Relaxed structures: F-43m ZnTe(110) on R-3 Ba2BiSbO6(10-14)

2 cells of ZnTe(110) on 1 of Ba2BiSbO6(10-14), with [001] along [1-210]; the film is strained by −0.3% and −0.7% in the plane and +0.4% along its normal. The learned potential PET-MAD placed the film on the substrate, for up to three pairs of terminations. DFT then relaxed up to 6 Å on each side of the interface, with the rest of the substrate held and the rest of the film rigid, and the same atoms of each slab alone.

The interface (12 Ba, 6 Bi, 36 O, 6 Sb, 18 Te and 18 Zn atoms), relaxed in r2SCAN+rVV10:
96
Lattice="6.0659 0 0 0 8.5422 0 0 0 50.4" pbc="T T F"
O 0.736 4.128 6.905
O 4.372 8.415 6.929
Bi 2.575 4.116 7.772
Ba 5.756 1.985 7.897
Ba 5.702 6.211 7.934
O 2.7 1.833 8.149
O 2.851 6.399 8.178
Sb 2.926 8.392 8.155
O 1.05 8.336 8.728
O 4.803 3.992 9.448
O 1.66 4.204 9.752
O 3.954 8.436 9.814
Sb 6.058 4.117 10.935
O 5.865 6.109 10.943
O 0.227 2.135 11.016
Ba 2.998 2.089 10.992
Ba 3.03 6.146 10.999
Bi 6.021 8.407 10.974
O 4.528 3.924 12.222
O 1.783 8.226 12.424
O 1.25 4.332 12.507
O 4.571 0.093 12.709
O 2.745 1.868 13.948
Ba 0 2.033 13.96
Bi 3.033 4.162 13.969
Ba 0 6.291 13.978
O 3.321 6.456 13.989
Sb 3.033 8.433 13.969
O 1.495 8.231 15.229
O 4.816 3.991 15.431
O 4.283 0.098 15.514
O 1.538 4.4 15.716
Ba 3.033 2.056 16.985
O 0.288 2.221 16.996
Sb 0 4.198 16.976
O 5.778 6.175 16.956
Ba 3.033 6.34 16.967
Bi 0 8.469 16.976
O 4.528 3.996 18.236
O 1.783 8.299 18.438
O 1.25 4.405 18.521
O 4.571 0.165 18.723
Bi 3.075 4.228 19.922
O 2.828 1.946 19.957
Ba 0.055 1.968 19.971
Ba 0.03 6.522 19.981
O 3.233 6.517 19.989
Sb 3.051 8.507 20.017
O 5.119 4.191 21.045
O 1.499 8.422 21.338
O 4.353 0.062 21.498
O 1.884 4.293 22.073
Sb 0.028 4.237 22.703
O 0.129 6.206 22.743
O 0.271 2.279 22.776
Ba 3.158 2.053 22.904
Ba 3.213 6.455 22.898
Bi 0.28 8.509 23.384
O 4.473 4.215 23.766
O 2.206 8.502 24.271
Zn 4.417 4.226 25.77
Te 4.99 1.772 26.082
Te 4.994 6.678 26.085
Zn 3 8.498 26.063
Te 1.925 4.224 27.906
Zn 0.365 2.145 28.293
Zn 0.366 6.301 28.297
Te 1.795 8.495 28.324
Zn 3.212 4.224 30.221
Te 4.843 2.147 30.36
Te 4.842 6.302 30.362
Zn 3.43 8.496 30.371
Zn 0.309 2.088 32.486
Te 1.837 4.224 32.486
Zn 0.309 6.359 32.486
Te 1.837 8.495 32.486
Te 4.87 2.089 34.647
Zn 3.342 4.223 34.647
Te 4.87 6.36 34.647
Zn 3.342 8.494 34.647
Zn 0.309 2.088 36.808
Te 1.837 4.224 36.807
Zn 0.309 6.359 36.808
Te 1.837 8.495 36.807
Zn 3.352 4.229 38.937
Zn 3.352 8.5 38.937
Te 4.886 2.094 38.982
Te 4.886 6.365 38.982
Te 1.827 4.236 41.089
Te 1.827 8.507 41.089
Zn 0.287 2.099 41.204
Zn 0.287 6.37 41.204
Zn 3.806 4.236 42.739
Zn 3.806 8.507 42.739
Te 5.034 2.101 43.475
Te 5.034 6.372 43.475

The strained slab of F-43m ZnTe(110) alone (18 Te and 18 Zn atoms), relaxed in r2SCAN+rVV10:
36
Lattice="6.0659 0 0 0 8.5422 0 0 0 30.72" pbc="T T F"
Te 4.945 2.096 6.533
Te 4.943 6.367 6.532
Zn 3.723 4.232 7.274
Zn 3.721 8.503 7.272
Zn 0.201 2.097 8.804
Zn 0.2 6.368 8.803
Te 1.739 4.232 8.919
Te 1.739 8.502 8.919
Te 4.799 2.088 11.024
Te 4.799 6.359 11.024
Zn 3.266 4.224 11.069
Zn 3.266 8.495 11.068
Zn 0.219 2.079 13.199
Te 1.746 4.216 13.198
Zn 0.219 6.35 13.199
Te 1.746 8.487 13.198
Te 4.779 2.08 15.359
Zn 3.252 4.215 15.36
Te 4.779 6.351 15.359
Zn 3.252 8.486 15.36
Zn 0.219 2.079 17.521
Te 1.746 4.216 17.52
Zn 0.219 6.35 17.521
Te 1.746 8.487 17.52
Te 4.796 2.086 19.695
Zn 3.262 4.22 19.65
Te 4.796 6.357 19.695
Zn 3.262 8.491 19.65
Te 1.737 4.227 21.802
Te 1.737 8.498 21.802
Zn 0.197 2.091 21.917
Zn 0.197 6.362 21.917
Zn 3.716 4.227 23.452
Zn 3.716 8.498 23.452
Te 4.944 2.092 24.188
Te 4.944 6.364 24.188

The interface (12 Ba, 6 Bi, 36 O, 6 Sb, 18 Te and 18 Zn atoms), relaxed in r2SCAN+rVV10:
96
Lattice="6.0659 0 0 0 8.5422 0 0 0 50.4" pbc="T T F"
O 5.396 4.119 6.877
O 1.695 8.339 6.92
Bi 3.547 4.129 7.719
Ba 0.396 2.036 7.959
Ba 0.324 6.267 7.962
O 3.432 6.407 8.142
Sb 3.156 8.389 8.135
O 3.193 1.845 8.151
O 5.016 8.485 8.752
O 4.513 4.008 9.637
O 1.39 4.275 9.645
O 2.099 8.314 9.771
Ba 3.041 2.074 10.99
O 0.227 2.156 11.01
Sb 6.047 4.146 10.988
Ba 3.047 6.1 10.991
O 5.822 6.135 11.029
Bi 0.089 8.407 11.019
O 4.528 3.924 12.272
O 1.783 8.226 12.475
O 1.25 4.332 12.558
O 4.571 0.093 12.76
O 2.745 1.868 13.999
Ba 0 2.033 14.01
Bi 3.033 4.162 14.02
Ba 0 6.291 14.029
O 3.321 6.456 14.04
Sb 3.033 8.433 14.02
O 1.495 8.231 15.279
O 4.816 3.991 15.482
O 4.283 0.098 15.565
O 1.538 4.4 15.767
Ba 3.033 2.056 17.036
O 0.288 2.221 17.047
Sb 0 4.198 17.027
O 5.778 6.175 17.006
Ba 3.033 6.34 17.017
Bi 0 8.469 17.027
O 4.528 3.996 18.286
O 1.783 8.299 18.489
O 1.25 4.405 18.572
O 4.571 0.165 18.774
O 2.812 1.94 20.026
Bi 2.947 4.226 19.987
O 3.251 6.504 20.029
Ba 6.041 1.991 20.079
Ba 6.042 6.546 20.065
Sb 3.045 8.494 20.063
O 0.987 4.327 21.219
O 1.589 8.385 21.381
O 4.446 0.06 21.543
O 4.161 4.157 22.182
O 5.959 2.272 22.817
Sb 6.009 4.245 22.838
O 5.744 6.206 22.855
Ba 2.76 2.023 22.97
Ba 2.831 6.41 22.953
Bi 5.658 8.505 23.507
O 1.557 4.277 23.921
O 3.724 8.513 24.371
Zn 1.635 4.261 25.943
Zn 2.854 8.524 26.141
Te 0.885 1.827 26.162
Te 0.888 6.698 26.158
Te 3.925 4.265 27.962
Zn 5.493 2.173 28.348
Zn 5.491 6.359 28.344
Te 4.054 8.537 28.401
Zn 2.625 4.266 30.287
Te 0.998 2.19 30.426
Te 0.996 6.34 30.423
Zn 2.409 8.536 30.439
Zn 5.531 2.129 32.551
Te 4.003 4.265 32.55
Zn 5.531 6.4 32.551
Te 4.003 8.536 32.55
Te 0.97 2.13 34.711
Zn 2.498 4.264 34.712
Te 0.97 6.401 34.711
Zn 2.498 8.535 34.712
Zn 5.531 2.129 36.873
Te 4.003 4.265 36.872
Zn 5.531 6.4 36.873
Te 4.003 8.536 36.872
Te 0.953 2.135 39.047
Zn 2.487 4.27 39.002
Te 0.953 6.407 39.047
Zn 2.487 8.541 39.002
Te 4.013 0.005 41.154
Te 4.013 4.277 41.154
Zn 5.553 2.14 41.269
Zn 5.553 6.412 41.269
Zn 2.033 0.006 42.804
Zn 2.033 4.277 42.804
Te 0.805 2.142 43.54
Te 0.805 6.413 43.54
